Relaxed structures from a DFT study of SiH3SiHSiH3 adsorbed on Si-terminated MnP-type RhSi(011) (axes b < a < c)

They can include metastable forms and reference structures, such as a clean host or a free molecule. Learned potentials proposed many of the starting structures, and made any amorphous part.

A slab (H7Rh48Si51), relaxed in rev-vdW-DF2 with the first 48 atoms held:
106
Lattice="13.2151 0 0 -5.5688 11.9845 0 0 0 25" pbc="T T F"
Si 12.645 1.027 6
Si 5.431 1.414 6
Si 7.949 4.023 6
Si 0.735 4.41 6
Si 3.253 7.019 6
Si 9.255 7.406 6
Si -1.443 10.016 6
Si 4.559 10.403 6
Rh 10.353 0.718 6.726
Rh 1.421 2.201 6.726
Rh 5.657 3.714 6.726
Rh 9.94 5.197 6.726
Rh 0.961 6.71 6.726
Rh 5.244 8.194 6.726
Rh -3.735 9.707 6.726
Rh 0.548 11.19 6.726
Rh 3.475 0.243 6.992
Rh 7.711 1.756 6.992
Rh -1.221 3.239 6.992
Rh 3.015 4.752 6.992
Rh 7.298 6.235 6.992
Rh -1.681 7.748 6.992
Rh 2.602 9.231 6.992
Rh 6.838 10.744 6.992
Si 3.701 2.543 7.718
Si 9.702 2.93 7.718
Si -0.995 5.539 7.718
Si 5.006 5.926 7.718
Si 7.524 8.535 7.718
Si 0.31 8.922 7.718
Si 2.828 11.531 7.718
Si -4.386 11.918 7.718
Si 0.161 2.173 8.795
Si 6.162 2.559 8.795
Si 8.68 5.169 8.795
Si 1.466 5.556 8.795
Si 3.984 8.165 8.795
Si -3.23 8.552 8.795
Si -0.712 11.161 8.795
Si 5.289 11.548 8.795
Rh 6.848 0.35 9.521
Rh 11.084 1.863 9.521
Rh 2.152 3.346 9.521
Rh 6.388 4.859 9.521
Rh -2.544 6.343 9.521
Rh 1.692 7.856 9.521
Rh 5.975 9.339 9.521
Rh -3.004 10.852 9.521
Rh 4.217 1.397 9.725
Rh 8.448 2.925 9.742
Rh -0.483 4.386 9.725
Rh 8.044 7.389 9.737
Rh -0.939 8.903 9.719
Rh 3.35 10.388 9.74
Rh 3.744 5.905 9.769
Rh 7.579 11.919 9.76
Si 9.123 0.711 10.485
Si 1.915 1.094 10.502
Si 4.44 3.694 10.468
Si 10.451 4.083 10.486
Si -0.238 6.666 10.522
Si 5.762 7.079 10.484
Si 8.25 9.693 10.496
Si 1.052 10.076 10.481
Si 11.694 0.799 11.643
Si 0.898 3.458 11.579
Si -2.373 9.751 11.63
Si 5.609 0.478 11.651
Si 7.005 3.807 11.658
Si 9.456 6.456 11.664
Si 2.312 6.812 11.651
Si 4.76 9.463 11.663
Rh 3.297 0.159 12.239
Rh -1.631 7.546 12.206
Rh 7.705 1.597 12.272
Rh -1.369 3.182 12.273
Rh 7.155 6.17 12.289
Rh 2.449 9.168 12.275
Rh 6.852 10.575 12.297
Rh 2.932 4.594 12.364
Rh 4.995 2.665 12.507
Rh 9.235 4.161 12.501
Rh 4.54 7.151 12.493
Rh 8.851 8.62 12.518
Rh -0.161 10.163 12.504
Rh 4.148 11.64 12.509
Rh 0.664 1.162 12.705
Si 2.741 2.302 13.049
Rh 0.357 5.63 12.974
Si 1.833 11.35 13.039
Si 9.933 1.959 13.064
Si 5.263 4.959 13.06
Si -2.024 5.35 13.139
Si 0.547 7.993 13.065
Si 6.538 8.345 13.057
Si -4.102 10.898 13.069
H -0.109 0.839 14.179
Si 1.767 4.374 14.43
Si 0.7 2.224 14.915
H -2.147 5.572 14.897
Si -0.572 5.877 15.16
H -0.563 2.67 15.592
H 2.409 4.905 15.686
H -0.718 7.26 15.709
H 1.499 1.492 15.95
H -0.394 4.943 16.321

A slab (H7Rh48Si51), relaxed in rev-vdW-DF2 with the first 48 atoms held:
106
Lattice="13.2151 0 0 -5.5688 11.9845 0 0 0 25" pbc="T T F"
Si 12.645 1.027 6
Si 5.431 1.414 6
Si 7.949 4.023 6
Si 0.735 4.41 6
Si 3.253 7.019 6
Si 9.255 7.406 6
Si -1.443 10.016 6
Si 4.559 10.403 6
Rh 10.353 0.718 6.726
Rh 1.421 2.201 6.726
Rh 5.657 3.714 6.726
Rh 9.94 5.197 6.726
Rh 0.961 6.71 6.726
Rh 5.244 8.194 6.726
Rh -3.735 9.707 6.726
Rh 0.548 11.19 6.726
Rh 3.475 0.243 6.992
Rh 7.711 1.756 6.992
Rh -1.221 3.239 6.992
Rh 3.015 4.752 6.992
Rh 7.298 6.235 6.992
Rh -1.681 7.748 6.992
Rh 2.602 9.231 6.992
Rh 6.838 10.744 6.992
Si 3.701 2.543 7.718
Si 9.702 2.93 7.718
Si -0.995 5.539 7.718
Si 5.006 5.926 7.718
Si 7.524 8.535 7.718
Si 0.31 8.922 7.718
Si 2.828 11.531 7.718
Si -4.386 11.918 7.718
Si 0.161 2.173 8.795
Si 6.162 2.559 8.795
Si 8.68 5.169 8.795
Si 1.466 5.556 8.795
Si 3.984 8.165 8.795
Si -3.23 8.552 8.795
Si -0.712 11.161 8.795
Si 5.289 11.548 8.795
Rh 6.848 0.35 9.521
Rh 11.084 1.863 9.521
Rh 2.152 3.346 9.521
Rh 6.388 4.859 9.521
Rh -2.544 6.343 9.521
Rh 1.692 7.856 9.521
Rh 5.975 9.339 9.521
Rh -3.004 10.852 9.521
Rh 4.222 1.394 9.724
Rh 8.445 2.923 9.738
Rh -0.475 4.392 9.727
Rh 8.042 7.386 9.732
Rh -0.941 8.905 9.727
Rh 3.347 10.386 9.74
Rh 7.569 11.91 9.737
Rh 3.743 5.903 9.76
Si 9.126 0.712 10.491
Si 1.931 1.083 10.457
Si 4.444 3.695 10.461
Si 10.456 4.081 10.482
Si -0.244 6.669 10.537
Si 5.758 7.079 10.485
Si 8.253 9.693 10.486
Si 1.055 10.074 10.489
Si 0.904 3.499 11.637
Si 2.31 6.832 11.631
Si 5.623 0.486 11.66
Si 11.692 0.812 11.663
Si 7.009 3.803 11.652
Si 9.455 6.46 11.659
Si 4.745 9.475 11.669
Si -2.372 9.765 11.65
Rh 3.317 0.163 12.239
Rh -1.647 7.558 12.24
Rh 7.71 1.603 12.277
Rh -1.374 3.188 12.261
Rh 7.154 6.174 12.279
Rh 2.443 9.168 12.295
Rh 6.846 10.582 12.271
Rh 2.956 4.634 12.391
Rh 0.715 1.178 12.469
Rh 4.989 2.671 12.505
Rh 9.232 4.165 12.483
Rh 4.546 7.17 12.499
Rh 8.85 8.632 12.51
Rh -0.155 10.175 12.51
Rh 4.145 11.65 12.518
Rh 0.341 5.618 12.868
Si 2.709 2.313 13.001
Si 5.28 4.96 13.046
Si 6.54 8.353 13.04
Si -4.139 10.943 13.034
Si 1.84 11.355 13.045
Si 9.95 1.973 13.086
Si 0.525 7.993 13.081
Si -2.048 5.369 13.167
Si 2.137 5.343 14.472
H -2.099 5.353 14.854
Si -0.451 5.108 15.09
H 2.57 6.649 15.081
H 2.102 2.382 15.626
H -0.608 3.752 15.701
Si 2.459 3.735 16.174
H -0.412 6.142 16.177
H 3.926 3.737 16.471
H 1.704 3.959 17.445

A slab (H7Rh48Si51), relaxed in rev-vdW-DF2 with the first 48 atoms held:
106
Lattice="13.2151 0 0 -5.5688 11.9845 0 0 0 25" pbc="T T F"
Si 12.645 1.027 6
Si 5.431 1.414 6
Si 7.949 4.023 6
Si 0.735 4.41 6
Si 3.253 7.019 6
Si 9.255 7.406 6
Si -1.443 10.016 6
Si 4.559 10.403 6
Rh 10.353 0.718 6.726
Rh 1.421 2.201 6.726
Rh 5.657 3.714 6.726
Rh 9.94 5.197 6.726
Rh 0.961 6.71 6.726
Rh 5.244 8.194 6.726
Rh -3.735 9.707 6.726
Rh 0.548 11.19 6.726
Rh 3.475 0.243 6.992
Rh 7.711 1.756 6.992
Rh -1.221 3.239 6.992
Rh 3.015 4.752 6.992
Rh 7.298 6.235 6.992
Rh -1.681 7.748 6.992
Rh 2.602 9.231 6.992
Rh 6.838 10.744 6.992
Si 3.701 2.543 7.718
Si 9.702 2.93 7.718
Si -0.995 5.539 7.718
Si 5.006 5.926 7.718
Si 7.524 8.535 7.718
Si 0.31 8.922 7.718
Si 2.828 11.531 7.718
Si -4.386 11.918 7.718
Si 0.161 2.173 8.795
Si 6.162 2.559 8.795
Si 8.68 5.169 8.795
Si 1.466 5.556 8.795
Si 3.984 8.165 8.795
Si -3.23 8.552 8.795
Si -0.712 11.161 8.795
Si 5.289 11.548 8.795
Rh 6.848 0.35 9.521
Rh 11.084 1.863 9.521
Rh 2.152 3.346 9.521
Rh 6.388 4.859 9.521
Rh -2.544 6.343 9.521
Rh 1.692 7.856 9.521
Rh 5.975 9.339 9.521
Rh -3.004 10.852 9.521
Rh 4.216 1.391 9.726
Rh -0.484 4.391 9.734
Rh 3.756 5.908 9.725
Rh 8.043 7.39 9.739
Rh -0.946 8.918 9.745
Rh 3.349 10.38 9.725
Rh 7.574 11.908 9.737
Rh 8.444 2.912 9.761
Si 9.152 0.694 10.451
Si 1.933 1.083 10.482
Si 4.454 3.67 10.53
Si 10.432 4.086 10.525
Si -0.264 6.697 10.481
Si 5.749 7.08 10.487
Si 8.254 9.699 10.492
Si 1.062 10.069 10.468
Si 5.585 0.485 11.621
Si 11.708 0.8 11.642
Si 0.927 3.46 11.649
Si 7.011 3.831 11.617
Si 2.33 6.773 11.645
Si 9.442 6.472 11.657
Si 4.754 9.469 11.661
Si -2.395 9.801 11.667
Rh 3.054 4.556 12.229
Rh 3.319 0.194 12.269
Rh 7.647 1.601 12.305
Rh -1.374 3.179 12.286
Rh 7.134 6.162 12.289
Rh -1.669 7.583 12.276
Rh 2.451 9.154 12.255
Rh 6.839 10.588 12.281
Rh 0.71 1.166 12.484
Rh 0.344 5.634 12.504
Rh 4.543 7.173 12.512
Rh 8.839 8.644 12.516
Rh -0.155 10.171 12.484
Rh 4.118 11.652 12.5
Rh 9.225 4.176 12.635
Rh 5.049 2.615 12.892
Si -1.941 5.359 13.025
Si 0.563 7.945 13.031
Si 1.841 11.302 13.025
Si 9.997 1.938 13.053
Si 5.216 4.988 13.081
Si 6.536 8.357 13.052
Si -4.141 10.956 13.086
Si 2.643 2.381 13.151
Si 6.818 2.125 14.427
H 8.85 4.68 14.408
H 2.579 2.365 14.859
Si 4.194 2.057 15.083
Si 8.036 3.849 15.446
H 6.646 1.033 15.472
H 4.018 0.689 15.652
H 4.321 3.051 16.202
H 7.224 4.878 16.17
H 9.058 3.276 16.378

A slab (H7Rh48Si51), relaxed in rev-vdW-DF2 with the first 48 atoms held:
106
Lattice="13.2151 0 0 -5.5688 11.9845 0 0 0 25" pbc="T T F"
Si 12.645 1.027 6
Si 5.431 1.414 6
Si 7.949 4.023 6
Si 0.735 4.41 6
Si 3.253 7.019 6
Si 9.255 7.406 6
Si -1.443 10.016 6
Si 4.559 10.403 6
Rh 10.353 0.718 6.726
Rh 1.421 2.201 6.726
Rh 5.657 3.714 6.726
Rh 9.94 5.197 6.726
Rh 0.961 6.71 6.726
Rh 5.244 8.194 6.726
Rh -3.735 9.707 6.726
Rh 0.548 11.19 6.726
Rh 3.475 0.243 6.992
Rh 7.711 1.756 6.992
Rh -1.221 3.239 6.992
Rh 3.015 4.752 6.992
Rh 7.298 6.235 6.992
Rh -1.681 7.748 6.992
Rh 2.602 9.231 6.992
Rh 6.838 10.744 6.992
Si 3.701 2.543 7.718
Si 9.702 2.93 7.718
Si -0.995 5.539 7.718
Si 5.006 5.926 7.718
Si 7.524 8.535 7.718
Si 0.31 8.922 7.718
Si 2.828 11.531 7.718
Si -4.386 11.918 7.718
Si 0.161 2.173 8.795
Si 6.162 2.559 8.795
Si 8.68 5.169 8.795
Si 1.466 5.556 8.795
Si 3.984 8.165 8.795
Si -3.23 8.552 8.795
Si -0.712 11.161 8.795
Si 5.289 11.548 8.795
Rh 6.848 0.35 9.521
Rh 11.084 1.863 9.521
Rh 2.152 3.346 9.521
Rh 6.388 4.859 9.521
Rh -2.544 6.343 9.521
Rh 1.692 7.856 9.521
Rh 5.975 9.339 9.521
Rh -3.004 10.852 9.521
Rh 4.218 1.396 9.736
Rh 8.451 2.909 9.733
Rh -0.473 4.395 9.74
Rh 8.038 7.387 9.725
Rh -0.947 8.914 9.736
Rh 3.342 10.381 9.729
Rh 3.753 5.922 9.752
Rh 7.568 11.898 9.765
Si 9.148 0.68 10.531
Si 1.935 1.087 10.486
Si 4.427 3.702 10.494
Si 10.446 4.081 10.483
Si -0.269 6.703 10.479
Si 5.731 7.08 10.513
Si 8.269 9.684 10.463
Si 1.052 10.077 10.486
Si 11.703 0.825 11.644
Si 7.015 3.768 11.641
Si 9.43 6.466 11.648
Si 2.314 6.795 11.645
Si 4.725 9.433 11.58
Si 5.62 0.474 11.652
Si 0.934 3.47 11.664
Si -2.378 9.801 11.658
Rh 7.118 6.154 12.248
Rh 3.325 0.182 12.286
Rh 7.741 1.563 12.265
Rh -1.377 3.176 12.281
Rh 3.026 4.591 12.29
Rh -1.689 7.588 12.265
Rh 2.45 9.171 12.273
Rh 6.771 10.581 12.338
Rh 0.715 1.163 12.498
Rh 5.019 2.638 12.519
Rh 9.23 4.173 12.503
Rh 0.323 5.648 12.502
Rh 8.827 8.654 12.502
Rh -0.155 10.162 12.514
Rh 4.494 7.172 12.748
Rh 4.181 11.617 12.757
Si -1.989 5.358 13.036
Si 0.536 7.951 13.041
Si 6.572 8.305 13.034
Si 9.935 1.998 13.071
Si 2.711 2.356 13.061
Si 5.279 4.917 13.073
Si -4.128 10.948 13.051
Si 1.818 11.352 13.059
H 3.74 6.887 14.245
Si 5.591 10.444 14.435
H 4.185 11.352 14.507
Si 4.56 8.278 14.95
H 3.318 8.748 15.649
H 12.641 0.875 15.82
H 5.386 7.564 15.976
H 8.174 10.726 16.222
Si 6.849 11.419 16.16
H 6.178 11.318 17.493
